Relaxed structures from a DFT study of the gas-phase ligand exchange SnCl4 + Al(CH3)3 → Sn(CH3)Cl3 + Al(CH3)2Cl

They can include metastable forms and fragments. Learned potentials proposed many of the starting structures.

A free molecule (1 C, 3 Cl, 3 H and 1 Sn atoms, singlet), relaxed in ωB97X-D3(BJ):
8
pbc="F F F"
Sn -0.258 0.372 0.73
C 0.371 -0.537 -1.054
H 0.23 -1.622 -0.97
H -0.229 -0.143 -1.885
H 1.433 -0.308 -1.216
Cl -0.007 2.654 0.673
Cl -2.472 -0.039 1.176
Cl 0.931 -0.378 2.546

The products' complex (1 Al, 3 C, 4 Cl, 9 H and 1 Sn atoms, singlet), relaxed in ωB97X-D3(BJ):
18
pbc="F F F"
Sn -1.608 -0.911 1.463
Cl -3.807 -0.334 1.94
Cl -0.991 1.328 0.86
Cl 1.194 -1.157 0.754
Cl -0.808 -1.344 3.557
Al 1.079 0.804 -0.241
C 2.329 2.101 0.477
H 2.075 3.129 0.167
H 3.355 1.9 0.123
H 2.351 2.077 1.578
C 0.534 0.622 -2.1
H 1.344 0.184 -2.708
H 0.286 1.601 -2.544
H -0.35 -0.025 -2.225
C -1.735 -2.322 -0.083
H -2.787 -2.614 -0.193
H -1.357 -1.859 -1.003
H -1.104 -3.18 0.179
